Relaxed point defects in YBi4Te7 (P-3m1)

Each is one defect in a periodic cell, named by the atoms that it adds and removes. Nearby atoms may have rearranged, and its site needn't be the most stable one. Unless it was free, the lattice is the bulk crystal's, which may come from another functional.

One Bi vacancy (Bi27Te49Y7), relaxed in r2SCAN+rVV10:
83
Lattice="-8.8575 -7.6708 0 -2.2144 11.5062 0 4.4287 7.6708 -24.5178" pbc="T T T"
Te -2.213 8.946 -22.866
Te -4.416 5.136 -22.842
Te -0.003 5.105 -22.847
Te 2.188 8.944 -22.843
Te -4.412 12.759 -22.843
Te 0.009 12.781 -22.847
Te 2.211 16.625 -22.847
Bi -2.214 6.309 -20.453
Bi 2.349 6.451 -20.45
Bi -4.508 10.271 -20.457
Bi 0.066 10.276 -20.453
Bi 2.19 13.914 -20.45
Bi -2.34 14.16 -20.451
Te -4.399 0.078 -18.945
Te -2.299 3.828 -18.941
Te -4.439 7.619 -18.906
Te 0.047 7.69 -18.902
Te 2.258 11.439 -18.941
Te -2.26 11.537 -18.904
Te -0.003 15.34 -18.909
Te -6.636 1.284 -15.997
Te -2.22 1.288 -15.997
Te -4.432 5.112 -15.997
Te 0.006 5.123 -16.003
Te -6.643 8.946 -16.002
Te -2.214 8.954 -16.006
Te -0.007 12.793 -16.003
Bi -4.428 2.56 -14.306
Bi 0.009 2.554 -14.317
Bi -6.646 6.407 -14.317
Bi -2.21 6.387 -14.32
Bi 2.205 6.389 -14.317
Bi -4.435 10.229 -14.32
Bi 0.003 10.237 -14.32
Te -4.425 -0.001 -12.285
Te -6.646 3.836 -12.285
Te -2.214 3.842 -12.287
Te -4.427 7.672 -12.289
Te 0 7.676 -12.29
Te -2.216 11.508 -12.291
Te 0 15.344 -12.283
Bi -6.641 1.279 -10.294
Bi -2.214 1.28 -10.296
Bi -4.428 5.115 -10.294
Bi -0.001 5.119 -10.295
Bi -6.641 8.949 -10.293
Bi -2.215 8.952 -10.292
Bi 0.001 12.786 -10.294
Te -6.641 -1.279 -8.595
Te -4.427 2.556 -8.594
Te 0 2.559 -8.596
Te -6.643 6.389 -8.593
Te -2.214 6.395 -8.593
Te -4.427 10.229 -8.593
Te 0.001 10.227 -8.594
Te -6.634 -3.841 -5.718
Te -8.851 0.008 -5.714
Te -4.436 -0.002 -5.712
Te -6.633 3.826 -5.712
Te -2.211 3.842 -5.721
Te -4.427 7.674 -5.716
Te -2.214 11.509 -5.721
Bi -4.428 -2.566 -4.115
Bi -6.637 1.271 -4.097
Bi -2.209 1.265 -4.13
Bi -8.843 5.112 -4.126
Bi -4.418 5.105 -4.118
Bi -0.002 5.118 -4.13
Bi -2.209 8.952 -4.121
Te -8.858 -5.115 -1.822
Te -6.64 -1.298 -1.834
Te -2.208 -1.285 -1.825
Te -8.873 2.56 -1.834
Te -4.415 2.566 -1.835
Te -6.642 6.396 -1.824
Te -2.22 6.388 -1.824
Y -8.845 -0.017 -0.053
Y -4.422 0.014 -0.055
Y -6.659 3.828 -0.054
Y -4.428 7.669 -0.058
Y -6.658 -3.855 -0.025
Y -0.007 0.021 -0.025
Y -2.19 3.827 -0.024
